Relaxed structures from a DFT study of an O vacancy near the interface of Hf0.5Zr0.5O2/SiO2 on Si(001)

They can include metastable forms and reference structures, such as a clean host or a free molecule. Learned potentials proposed many of the starting structures, and made any amorphous part.

A periodic cell (H4Hf17O129Si122Zr16, charge +2), relaxed in HSE06:
288
Lattice="10.8885 0 0 0 10.8885 0 1.0861 -0.355 38.0228" pbc="T T T"
O 2.859 2.705 0.158
O 8.326 8.094 0.226
Si 4.035 3.829 0.295
Si 9.468 9.247 0.28
Si 1.599 1.707 0.418
Si 2.013 7.036 0.383
Si 4.11 9.373 0.438
Si 7.211 6.95 0.509
Si 7.515 1.781 0.576
Si 9.182 3.556 0.625
Si 2.83 0.036 1.63
Si 0.25 8.128 1.556
Si 8.485 0 1.723
Si 5.677 2.76 1.663
Si 3.031 5.442 1.725
Si 8.314 5.365 1.814
Si 5.639 8.172 1.755
Si 0.107 2.74 1.858
Si 4.275 1.362 2.988
Si 9.791 6.776 3.009
Si 1.533 9.515 3.011
Si 1.563 4.139 3.076
Si 4.346 6.782 3.138
Si 7.037 9.554 3.057
Si 9.786 1.276 3.201
Si 6.928 4.084 3.167
Si 5.633 0.01 4.392
Si 2.933 2.724 4.385
Si 8.352 2.69 4.447
Si 0.219 5.472 4.449
Si 8.409 8.149 4.377
Si 2.917 8.172 4.394
Si 5.649 5.447 4.545
Si 0.259 10.82 4.504
Si 6.982 1.348 5.791
Si 1.61 1.358 5.797
Si 4.255 4.063 5.813
Si 9.735 4.077 5.783
Si 1.571 6.831 5.792
Si 7.062 6.82 5.812
Si 4.288 9.528 5.772
Si 9.737 9.481 5.806
Si 8.365 -0.016 7.119
Si 0.217 2.716 7.137
Si 2.915 5.458 7.14
Si 5.666 8.176 7.143
Si 2.954 0.004 7.171
Si 5.637 2.711 7.154
Si 8.398 5.437 7.174
Si 0.209 8.146 7.176
Si 9.722 1.347 8.48
Si 4.311 1.364 8.546
Si 1.567 4.103 8.496
Si 7.004 4.068 8.507
Si 4.294 6.799 8.497
Si 1.572 9.519 8.514
Si 7.029 9.536 8.508
Si 9.747 6.797 8.554
Si 11.059 -0.025 9.844
Si 5.696 0.001 9.883
Si 8.357 2.691 9.857
Si 2.942 2.771 9.855
Si 5.646 5.434 9.861
Si 11.116 5.434 9.893
Si 2.954 8.168 9.869
Si 8.371 8.18 9.888
Si 1.55 1.372 11.112
Si 9.712 4.062 11.192
Si 1.591 6.817 11.241
Si 6.98 6.816 11.213
Si 4.35 9.518 11.221
Si 7.039 1.337 11.29
Si 4.308 4.102 11.275
Si 9.712 9.539 11.286
Si 2.966 0.074 12.426
Si 11.056 2.65 12.492
Si 8.373 5.473 12.519
Si 5.664 2.702 12.631
Si 2.967 5.505 12.631
Si 11.115 8.179 12.598
Si 8.334 -0.044 12.726
Si 5.678 8.158 12.655
Si 1.539 4.042 13.763
Si 1.668 9.609 13.79
Si 4.29 1.302 13.945
Si 7.034 4.123 13.923
Si 9.721 6.811 13.924
Si 9.767 1.317 14.009
Si 4.242 6.908 14.098
Si 7 9.463 14.163
Si 2.656 2.513 15.097
Si 10.928 5.204 15.085
Si 0.582 0.201 15.219
Si 8.705 3.05 15.167
Si 5.925 5.732 15.228
Si 3.29 8.79 15.264
Si 5.111 10.397 15.254
Si 8.23 7.83 15.459
O 1.584 1.417 15.667
O 9.821 4.116 15.719
O 7.049 6.744 15.833
H 0.795 5.853 16.179
O 3.123 3.284 16.481
O 7.998 2.457 16.611
O 11.232 10.297 16.641
H 5.394 -0.06 16.656
O 5.321 5.066 16.67
O 2.533 8.695 16.755
O 8.936 8.11 16.929
Si 1.325 9.408 17.598
Si 2.529 3.375 17.967
O 1.061 4.028 18.025
O 10.014 5.947 18.039
Si 8.28 2.541 18.142
Si 5.027 4.871 18.171
Si 9.8 7.564 18.192
O 11.253 8.27 18.242
O 9.457 3.418 18.642
O 2.707 1.985 18.715
O 3.615 4.437 18.682
Si 10.621 4.624 18.729
O 2.004 10.318 18.755
O 7.276 1.786 19.073
O 6.198 5.067 19.182
Si 2.103 0.79 19.64
O 8.998 7.827 19.593
O 0.59 1.29 19.967
O 6.62 10.232 20.027
O 9.078 0.516 20.321
O 10.864 4.865 20.271
Si 7.456 0.691 20.358
Si 6.463 5.131 20.861
O 2.964 0.633 20.975
Si 10.366 1.123 21.103
O 7.899 4.513 21.143
Si 9.21 8.06 21.19
O 6.385 6.689 21.275
O 5.27 4.201 21.446
Hf 5.973 8.883 21.35
O 10.384 9.021 21.538
O 7.062 1.327 21.746
O 3.27 5.819 21.671
O 4.131 8.284 21.766
O 10.067 2.514 21.927
Zr 9.819 4.556 21.902
O 9.339 6.654 22.031
O 7.86 8.614 22.009
O 2.881 3.204 22.248
Si 3.896 4.441 22.25
O 1.558 7.762 22.153
O 10.883 0.315 22.398
Si 3.029 7.261 22.361
O 5.388 10.347 22.634
Hf 3.202 1.117 22.91
Zr 0.689 9.276 23.14
O 11.351 4.869 23.207
Zr 7.631 6.744 23.335
O 2.581 10.019 23.339
Hf 6.553 0.919 23.659
O 1.574 1.855 23.75
O 4.924 2.039 23.671
O 6.502 5.135 23.773
O 3.849 4.717 23.88
O 8.901 4.925 23.934
O 5.891 7.706 23.946
Hf 10.435 1.589 24.04
O 3.371 7.307 24.029
O 8.405 2.029 24.051
Zr 4.426 9.294 24.203
Hf 1.893 3.856 24.255
O 11.483 7.856 24.68
O 10.655 -0.223 24.804
Zr 10.45 6.049 24.825
O 8.741 7.467 24.823
Zr 7.521 3.686 25.008
Hf 5.067 6.02 24.984
O 6.255 10.181 24.954
O 3.752 0.389 25.14
O 11.03 3.133 25.318
O 1.418 5.521 25.525
O 6.586 1.721 25.633
O 2.746 3.033 25.944
O 5.628 4.119 25.855
Zr 4.62 2.294 26.049
Hf 2.163 7.364 26.037
O 3.725 8.791 26.079
O 6.714 6.307 26.323
O 3.786 6.089 26.528
O 8.641 9.738 26.591
O 9.808 6.029 26.678
Zr 6.818 10.609 26.849
O 1.487 0.807 26.924
O 8.01 3.768 26.907
Hf 8.312 7.591 26.864
O 1.261 9.134 26.922
Hf 10.532 10.47 26.852
Zr 3.023 10.476 26.984
O 9.962 1.506 27.088
Hf 0.948 2.739 27.235
O 4.799 0.701 27.444
O 6.539 8.765 27.65
Zr 6.492 4.882 27.861
O 5.04 3.29 28.109
O 1.905 6.926 28.089
O 9.934 7.916 28.162
O 7.361 1.079 28.255
O 10.406 3.947 28.265
Hf 8.883 2.525 28.444
O 2.319 3.767 28.376
Zr 3.282 5.542 28.534
O 7.992 6.151 28.563
Hf 9.93 5.867 28.867
O 5.2 6.291 28.884
O 2.771 9.707 28.95
O 10.62 10.355 28.927
Zr 11.689 8.531 29.07
Zr 5.68 1.751 29.301
O 0.936 1.889 29.411
O 7.28 3.461 29.445
Hf 5.784 8.25 29.475
O 5.459 10.426 29.759
O 3.765 1.479 29.937
O 11.107 6.92 30.191
O 9.277 1.908 30.321
Hf 2.388 2.948 30.284
O 2.977 5.062 30.423
O 7.376 8.138 30.477
Hf 3.634 10.34 30.592
Zr 10.896 0.509 30.662
O 9.546 4.689 30.814
O 4.41 8.429 30.942
O 11.764 9.366 30.969
O 5.837 2.534 31.309
Zr 7.916 3.267 31.477
O 1.986 0.859 31.66
O 1.063 3.709 31.685
Si 10.588 4.509 32.03
Si 7.729 8.399 32.032
O 3.494 3.354 32.158
O 7.09 4.955 32.169
Hf 11.179 7.864 32.248
O 2.415 7.206 32.337
O 9.192 7.847 32.277
O 9.889 0.143 32.355
O 7.496 9.957 32.357
Si 4.837 2.597 32.602
Zr 2.527 5.18 32.554
O 7.801 1.711 32.669
O 11.244 5.813 32.7
O 3.235 9.836 32.739
O 6.524 7.609 32.875
Si 8.41 0.259 32.994
O 4.289 1.103 32.952
O 4.757 5.96 33.043
Hf 4.078 7.948 33.049
Si 2.774 0.474 33.058
O 9.793 3.591 33.138
Si 6.401 5.954 33.204
O 5.438 3.31 33.934
O 11.194 8.717 34.027
O 1.951 0.772 34.376
O 2.457 5.228 34.497
O 8.247 0.075 34.609
O 7.209 5.836 34.608
Si 10.007 3.429 34.804
O 3.43 7.633 34.893
O 11.529 2.867 35.148
O 8.811 2.495 35.309
O 9.278 7.45 35.34
O 3.498 2.524 35.41
O 9.652 4.896 35.362
Si 1.972 1.934 35.523
Si 5.12 2.789 35.467
Si 2.463 6.474 35.533
Si 10.764 8.137 35.464
Si 7.824 1.245 35.641
O 6.216 1.575 35.601
Si 8.509 6.046 35.575
O 11.845 6.99 35.813
O 5.439 3.788 36.714
O 10.813 9.211 36.707
O 1.885 1.245 36.985
O 2.891 5.904 36.989
O 8.177 0.798 37.14
O 7.893 5.979 37.072
H 10.74 3.618 37.311
H 5.846 9.593 37.254
O 4.111 7.89 37.987

A periodic cell (H4Hf17O129Si122Zr16, charge +1, net moment 1 μB), relaxed in HSE06:
288
Lattice="10.8885 0 0 0 10.8885 0 1.0861 -0.355 38.0228" pbc="T T T"
O 2.844 2.755 0.19
O 8.312 8.144 0.235
Si 4.027 3.872 0.32
Si 9.461 9.291 0.281
Si 2.007 7.083 0.402
Si 1.59 1.75 0.455
Si 7.205 6.996 0.527
Si 4.101 9.422 0.458
Si 7.51 1.826 0.599
Si 9.177 3.607 0.645
Si 0.243 8.182 1.57
Si 8.488 0.049 1.74
Si 2.829 0.086 1.659
Si 5.674 2.811 1.686
Si 3.03 5.496 1.747
Si 8.312 5.419 1.836
Si 5.635 8.226 1.773
Si 0.1 2.796 1.886
Si 4.27 1.419 3.015
Si 9.786 6.837 3.031
Si 1.524 9.57 3.033
Si 1.558 4.199 3.1
Si 7.034 9.612 3.075
Si 9.777 1.333 3.227
Si 6.922 4.143 3.189
Si 4.34 6.841 3.16
Si 5.633 0.073 4.416
Si 2.929 2.788 4.41
Si 2.913 8.236 4.417
Si 8.407 8.214 4.401
Si 0.257 -0.005 4.527
Si 8.346 2.755 4.473
Si 0.217 5.538 4.474
Si 5.647 5.512 4.567
Si 1.605 1.425 5.822
Si 6.974 1.418 5.819
Si 4.251 4.133 5.837
Si 9.73 4.147 5.808
Si 1.567 6.901 5.818
Si 7.058 6.888 5.837
Si 4.283 9.596 5.795
Si 9.734 9.551 5.831
Si 8.366 0.063 7.144
Si 2.952 0.076 7.197
Si 0.214 2.789 7.163
Si 5.628 2.785 7.184
Si 2.917 5.535 7.165
Si 8.396 5.512 7.202
Si 0.209 8.221 7.204
Si 5.665 8.25 7.167
Si 9.716 1.429 8.512
Si 6.998 4.145 8.534
Si 1.563 4.184 8.516
Si 4.296 6.877 8.526
Si 1.57 9.598 8.544
Si 7.028 9.618 8.527
Si 4.298 1.441 8.579
Si 9.745 6.879 8.582
Si 5.702 0.089 9.904
Si 11.056 0.058 9.875
Si 8.352 2.779 9.892
Si 2.926 2.856 9.887
Si 5.652 5.517 9.893
Si 11.113 5.511 9.916
Si 2.958 8.251 9.897
Si 8.373 8.274 9.913
Si 1.518 1.474 11.152
Si 9.701 4.159 11.228
Si 6.996 6.906 11.239
Si 4.365 9.606 11.24
Si 7.034 1.425 11.328
Si 4.31 4.18 11.298
Si 1.589 6.895 11.258
Si 9.703 9.638 11.324
Si 2.983 0.187 12.415
Si 10.997 2.732 12.554
Si 2.965 5.58 12.644
Si 8.388 5.583 12.568
Si 11.115 8.265 12.608
Si 5.676 2.806 12.671
Si 5.699 8.246 12.676
Si 8.333 0.066 12.783
Si 1.67 9.723 13.74
Si 1.52 4.12 13.767
Si 4.288 1.399 13.966
Si 7.041 4.245 13.959
Si 9.751 6.918 13.985
Si 9.686 1.455 14.138
Si 4.265 6.976 14.085
Si 7.017 9.55 14.206
Si 2.624 2.591 15.106
Si 10.956 5.291 15.13
Si 0.555 0.282 15.182
Si 3.297 8.853 15.177
Si 5.918 5.826 15.289
Si 5.1 10.474 15.253
Si 8.621 3.221 15.366
Si 8.261 7.929 15.542
O 1.575 1.468 15.676
O 9.848 4.228 15.778
O 7.067 6.854 15.812
H 0.866 5.918 16.208
O 3.068 3.433 16.452
O 11.19 10.256 16.524
O 2.522 8.68 16.637
H 5.345 -0.002 16.667
O 5.368 5.235 16.723
O 7.82 2.955 16.814
O 8.912 8.127 17.063
Si 1.313 9.386 17.459
Si 5.207 4.099 17.818
Si 2.59 3.429 18.004
O 10.067 5.95 18.043
O 1.095 4.026 18.166
Si 9.873 7.549 18.244
O 11.315 8.249 18.174
Si 7.887 3.084 18.41
O 2.772 1.932 18.527
O 1.972 10.317 18.583
O 3.83 4.31 18.666
Si 10.62 4.636 18.799
O 9.343 3.583 18.864
O 6.647 4.275 18.929
O 7.397 1.748 19.116
Si 2.151 0.77 19.449
O 9.298 7.754 19.763
O 0.705 1.388 19.882
O 6.855 10.108 19.878
O 6.09 6.705 20.105
O 9.269 0.383 20.293
Si 7.647 0.591 20.255
O 10.905 4.975 20.334
Si 6.471 5.192 20.458
O 3.045 0.412 20.72
Hf 6.007 8.639 20.907
Si 10.504 1.115 21.016
O 5.312 4.432 21.275
O 7.847 5.035 21.288
Si 9.271 7.906 21.37
O 3.087 3.023 21.595
O 3.061 5.729 21.559
O 7.254 1.148 21.69
O 7.672 7.995 21.821
O 4.217 8.117 21.803
O 10.063 2.464 21.873
Zr 9.883 4.525 21.909
Si 3.84 4.357 21.96
O 1.575 7.898 22.005
O 10.031 9.12 22.014
O 11.236 0.377 22.273
O 9.623 6.611 22.328
Si 2.962 7.173 22.254
Hf 3.098 1.178 22.548
O 5.79 9.914 22.482
O 4.892 1.596 23.222
O 11.35 4.79 23.245
Zr 0.776 9.337 23.153
Zr 7.615 6.429 23.327
O 2.769 10.064 23.309
Hf 6.567 0.695 23.495
O 1.649 2.108 23.6
O 3.788 4.461 23.652
O 6.472 4.839 23.807
O 3.283 7.126 23.92
O 5.864 7.357 23.921
Zr 4.538 9.037 23.901
Hf 10.526 1.626 23.964
O 8.899 4.771 23.968
O 8.463 1.871 24.087
Hf 1.89 3.924 24.46
O 11.495 7.882 24.628
Zr 10.39 6.1 24.739
O 10.782 -0.164 24.768
O 8.627 7.36 24.784
Hf 4.996 5.787 24.932
O 6.08 10.063 24.93
Zr 7.494 3.477 25.023
O 3.584 0.706 25.425
O 11.04 3.018 25.377
O 6.427 1.64 25.484
O 1.297 5.56 25.572
O 3.655 8.805 25.848
O 5.565 4.025 25.919
Hf 2.155 7.378 26.003
O 2.697 3.133 26.115
Zr 4.55 2.237 26.275
O 6.636 6.229 26.328
O 3.723 6.024 26.476
O 8.608 9.693 26.502
O 9.742 6.013 26.622
Hf 8.247 7.52 26.825
Hf 10.502 10.449 26.833
Zr 6.767 10.557 26.783
O 7.936 3.665 26.933
O 1.225 9.099 26.901
Zr 3.018 10.437 26.91
O 1.435 0.755 27.055
O 9.918 1.455 27.143
Hf 0.909 2.674 27.322
O 4.842 0.579 27.559
O 6.501 8.753 27.663
Zr 6.444 4.83 27.863
O 1.903 6.925 28.077
O 9.894 7.877 28.134
O 7.325 1.025 28.221
O 5 3.213 28.212
O 10.343 3.914 28.274
Hf 8.831 2.475 28.468
O 2.246 3.763 28.473
O 7.953 6.097 28.549
Zr 3.238 5.53 28.554
Hf 9.895 5.847 28.834
O 5.155 6.271 28.872
O 2.77 9.63 28.934
O 10.58 10.313 28.924
Zr 11.665 8.507 29.043
Zr 5.677 1.63 29.378
O 0.904 1.87 29.484
O 7.251 3.407 29.489
Hf 5.741 8.233 29.489
O 5.433 10.388 29.876
O 3.732 1.425 29.976
O 11.075 6.901 30.173
O 9.234 1.845 30.345
Hf 2.383 2.921 30.338
O 2.981 5.066 30.459
O 7.336 8.115 30.489
Hf 3.548 10.286 30.598
Zr 10.86 0.47 30.668
O 9.527 4.654 30.831
O 4.363 8.377 30.959
O 0.899 9.346 30.956
O 5.821 2.481 31.364
Zr 7.897 3.245 31.497
O 1.962 0.837 31.705
O 1.057 3.704 31.723
Si 10.572 4.497 32.046
Si 7.709 8.384 32.039
O 3.487 3.344 32.194
O 7.07 4.934 32.196
Hf 11.167 7.851 32.238
O 9.179 7.838 32.267
O 9.882 0.102 32.384
O 2.393 7.196 32.367
O 7.485 9.939 32.386
Si 4.822 2.577 32.65
Zr 2.513 5.174 32.575
O 7.81 1.696 32.706
O 11.222 5.811 32.705
O 3.221 9.822 32.768
O 6.512 7.593 32.892
Si 8.405 0.238 33.025
O 4.264 1.101 33.039
Si 2.758 0.458 33.098
O 4.742 5.948 33.076
Hf 4.067 7.937 33.061
O 9.787 3.588 33.167
Si 6.387 5.939 33.227
O 5.43 3.312 33.968
O 11.179 8.706 34.02
O 1.937 0.759 34.421
O 2.436 5.233 34.524
O 8.233 0.068 34.644
O 7.199 5.831 34.631
Si 9.998 3.431 34.829
O 3.419 7.64 34.912
O 11.518 2.868 35.178
O 8.801 2.497 35.333
O 9.267 7.456 35.349
O 3.486 2.53 35.447
O 9.64 4.899 35.391
Si 5.109 2.796 35.499
Si 10.752 8.146 35.466
O 6.205 1.581 35.639
Si 1.961 1.934 35.555
Si 8.499 6.053 35.595
Si 2.45 6.487 35.552
Si 7.814 1.249 35.668
O 11.833 7.005 35.835
O 5.431 3.809 36.735
O 10.8 9.234 36.701
O 1.875 1.263 37.025
O 2.884 5.938 37.016
O 7.887 6.007 37.096
O 8.171 0.819 37.172
H 10.739 3.668 37.333
H 5.832 9.644 37.272
O 4.102 7.939 38.002

A periodic cell (H4Hf17O129Si122Zr16, charge +1, net moment 1 μB), relaxed in HSE06:
288
Lattice="10.8885 0 0 0 10.8885 0 1.0861 -0.355 38.0228" pbc="T T T"
O 2.837 2.735 0.189
O 8.303 8.128 0.237
Si 4.018 3.854 0.326
Si 9.452 9.274 0.288
Si 1.996 7.063 0.404
Si 1.581 1.732 0.453
Si 7.195 6.979 0.529
Si 4.09 9.402 0.457
Si 7.5 1.807 0.599
Si 9.165 3.585 0.646
Si 0.231 8.159 1.571
Si 8.473 0.028 1.742
Si 2.816 0.064 1.655
Si 5.661 2.787 1.686
Si 3.015 5.474 1.749
Si 8.299 5.397 1.834
Si 5.621 8.203 1.772
Si 0.088 2.772 1.884
Si 4.256 1.394 3.013
Si 9.772 6.812 3.029
Si 1.512 9.546 3.03
Si 1.543 4.174 3.099
Si 7.019 9.587 3.075
Si 9.764 1.31 3.226
Si 6.91 4.119 3.186
Si 4.327 6.817 3.159
Si 5.615 0.045 4.413
Si 2.912 2.759 4.405
Si 2.897 8.209 4.414
Si 8.39 8.185 4.398
Si 0.241 -0.034 4.523
Si 8.329 2.728 4.47
Si 0.2 5.51 4.471
Si 5.632 5.483 4.562
Si 1.588 1.395 5.817
Si 6.956 1.389 5.813
Si 4.235 4.102 5.83
Si 9.713 4.117 5.804
Si 1.55 6.871 5.812
Si 7.041 6.857 5.832
Si 9.718 9.521 5.825
Si 4.265 9.566 5.792
Si 8.347 0.029 7.134
Si 2.932 0.043 7.192
Si 5.606 2.75 7.177
Si 11.084 2.754 7.156
Si 2.9 5.501 7.154
Si 8.375 5.479 7.197
Si 5.645 8.216 7.16
Si 11.077 8.188 7.197
Si 9.697 1.392 8.503
Si 1.55 4.147 8.502
Si 6.976 4.108 8.524
Si 4.274 6.842 8.518
Si 1.548 9.562 8.538
Si 7.009 9.582 8.515
Si 4.277 1.405 8.574
Si 9.724 6.845 8.575
Si 5.679 0.044 9.894
Si 11.032 0.019 9.868
Si 8.326 2.735 9.879
Si 2.901 2.817 9.881
Si 5.628 5.479 9.882
Si 11.1 5.474 9.896
Si 2.933 8.213 9.89
Si 8.35 8.241 9.904
Si 1.494 1.431 11.146
Si 9.689 4.116 11.194
Si 6.97 6.87 11.223
Si 4.34 9.564 11.233
Si 7.012 1.374 11.315
Si 4.285 4.141 11.287
Si 1.562 6.856 11.25
Si 9.678 9.6 11.32
Si 2.961 0.144 12.411
Si 10.957 2.686 12.536
Si 8.386 5.547 12.522
Si 5.651 2.754 12.646
Si 2.935 5.539 12.633
Si 11.085 8.221 12.605
Si 5.666 8.196 12.671
Si 8.304 0.017 12.785
Si 1.482 4.075 13.736
Si 1.645 9.676 13.734
Si 7.054 4.191 13.884
Si 4.263 1.363 13.958
Si 9.712 6.87 13.978
Si 9.649 1.419 14.136
Si 4.236 6.924 14.088
Si 6.981 9.492 14.205
Si 2.591 2.562 15.082
Si 10.928 5.245 15.111
Si 0.527 0.249 15.162
Si 5.919 5.726 15.213
Si 3.27 8.816 15.183
Si 5.073 10.436 15.246
Si 8.582 3.193 15.367
Si 8.207 7.856 15.547
O 1.556 1.425 15.649
O 9.817 4.193 15.774
O 7.015 6.767 15.851
H 0.85 5.876 16.176
O 3.001 3.429 16.401
O 5.407 4.872 16.538
O 11.161 10.24 16.514
H 5.322 -0.045 16.66
O 2.498 8.669 16.651
O 7.753 2.963 16.802
O 8.88 8.09 17.054
Si 1.297 9.407 17.464
Si 2.606 3.453 17.955
O 10.099 5.963 18.024
O 1.084 4.004 18.146
Si 5.125 5.12 18.085
Si 9.864 7.551 18.239
O 11.287 8.293 18.203
Si 7.815 3.158 18.389
O 2.827 1.986 18.55
O 3.774 4.414 18.613
O 1.972 10.373 18.552
O 9.295 3.626 18.823
Si 10.613 4.627 18.771
O 6.622 4.398 18.938
O 7.33 1.843 19.148
Si 2.17 0.815 19.437
O 9.269 7.739 19.755
O 0.723 1.427 19.88
O 6.859 10.173 19.901
O 6.126 6.722 20.221
O 9.261 0.473 20.276
Si 7.636 0.673 20.263
O 10.902 4.962 20.311
Si 6.516 5.196 20.53
O 3.051 0.437 20.715
Si 10.517 1.159 21.012
Hf 6.041 8.701 20.951
O 5.343 4.418 21.305
O 7.891 5.033 21.337
Si 9.296 7.931 21.359
O 3.091 3.06 21.615
O 3.123 5.765 21.569
O 7.265 1.205 21.715
O 4.244 8.169 21.823
O 10.09 2.502 21.889
Zr 9.927 4.56 21.921
O 7.713 8.058 21.854
Si 3.867 4.379 21.985
O 1.609 7.915 22.016
O 10.092 9.147 21.95
O 11.242 0.41 22.27
O 9.649 6.647 22.329
Si 3.002 7.206 22.27
Hf 3.109 1.205 22.543
O 5.813 9.962 22.507
Zr 0.798 9.363 23.146
O 4.896 1.627 23.235
O 11.391 4.835 23.255
Zr 7.651 6.476 23.349
O 2.781 10.095 23.317
Hf 6.582 0.745 23.517
O 1.668 2.127 23.614
O 3.813 4.49 23.673
O 6.501 4.885 23.819
O 3.318 7.157 23.935
O 5.893 7.404 23.938
Zr 4.556 9.078 23.925
Hf 10.543 1.651 23.967
O 8.931 4.812 23.991
O 8.483 1.911 24.1
Hf 1.913 3.945 24.47
O 11.524 7.909 24.63
O 10.792 -0.144 24.766
Zr 10.42 6.128 24.76
O 8.662 7.399 24.803
Hf 5.025 5.826 24.945
O 6.103 10.102 24.946
Zr 7.522 3.519 25.035
O 3.609 0.725 25.439
O 11.058 3.049 25.381
O 6.448 1.679 25.494
O 1.326 5.585 25.59
O 5.588 4.058 25.928
O 3.68 8.834 25.866
Hf 2.179 7.406 26.014
O 2.718 3.155 26.124
Zr 4.572 2.266 26.282
O 6.663 6.258 26.338
O 3.75 6.055 26.488
O 8.629 9.716 26.517
O 9.768 6.039 26.64
Hf 8.271 7.548 26.845
Hf 10.524 10.476 26.835
Zr 6.787 10.58 26.8
O 7.958 3.693 26.947
O 1.243 9.123 26.91
Zr 3.036 10.465 26.925
O 1.451 0.781 27.054
O 9.934 1.48 27.146
Hf 0.924 2.699 27.326
O 4.865 0.607 27.569
O 6.521 8.775 27.673
Zr 6.463 4.855 27.874
O 1.927 6.953 28.087
O 7.345 1.048 28.232
O 5.016 3.239 28.218
O 9.908 7.899 28.155
O 10.361 3.935 28.284
Hf 8.85 2.497 28.478
O 2.259 3.786 28.478
Zr 3.255 5.55 28.56
O 7.97 6.119 28.561
Hf 9.911 5.865 28.849
O 5.172 6.292 28.882
O 2.784 9.657 28.947
O 10.598 10.336 28.926
Zr 11.68 8.528 29.052
Zr 5.694 1.654 29.384
O 0.917 1.888 29.485
O 7.265 3.424 29.498
Hf 5.754 8.252 29.498
O 5.453 10.408 29.883
O 3.747 1.446 29.979
O 11.097 6.915 30.183
Hf 2.396 2.939 30.34
O 9.251 1.865 30.355
O 2.999 5.082 30.464
O 7.348 8.121 30.495
Hf 3.57 10.308 30.608
Zr 10.874 0.486 30.673
O 9.536 4.673 30.837
O 4.378 8.396 30.967
O 0.899 9.361 30.965
O 5.832 2.498 31.371
Zr 7.909 3.258 31.506
O 1.974 0.85 31.705
O 1.066 3.719 31.723
Si 7.718 8.392 32.045
Si 10.581 4.511 32.051
O 3.494 3.356 32.198
O 7.077 4.947 32.197
Hf 11.175 7.864 32.246
O 9.187 7.844 32.274
O 9.891 0.114 32.386
O 2.4 7.211 32.372
O 7.494 9.949 32.383
Zr 2.522 5.187 32.576
O 7.817 1.704 32.708
Si 4.829 2.589 32.653
O 11.231 5.822 32.714
O 3.228 9.833 32.774
O 6.52 7.604 32.899
Si 8.414 0.246 33.024
O 4.272 1.111 33.037
Si 2.764 0.469 33.099
O 4.747 5.959 33.075
Hf 4.073 7.949 33.069
O 9.793 3.596 33.167
Si 6.391 5.95 33.228
O 5.432 3.322 33.975
O 11.181 8.714 34.029
O 1.937 0.766 34.418
O 2.444 5.234 34.523
O 8.238 0.07 34.641
O 7.2 5.834 34.633
Si 10 3.433 34.83
O 3.424 7.64 34.918
O 11.52 2.872 35.179
O 8.803 2.497 35.332
O 3.487 2.529 35.448
O 9.641 4.9 35.392
O 9.268 7.455 35.353
Si 5.11 2.796 35.503
Si 10.753 8.145 35.471
O 6.207 1.581 35.634
Si 1.961 1.936 35.555
Si 8.499 6.052 35.597
Si 2.453 6.485 35.554
Si 7.816 1.249 35.665
O 11.835 7.004 35.833
O 5.429 3.801 36.744
O 10.797 9.226 36.711
O 1.869 1.256 37.021
O 2.878 5.922 37.015
O 7.881 5.998 37.094
O 8.168 0.81 37.167
H 10.726 3.645 37.333
H 5.822 9.622 37.27
O 4.09 7.919 38.005
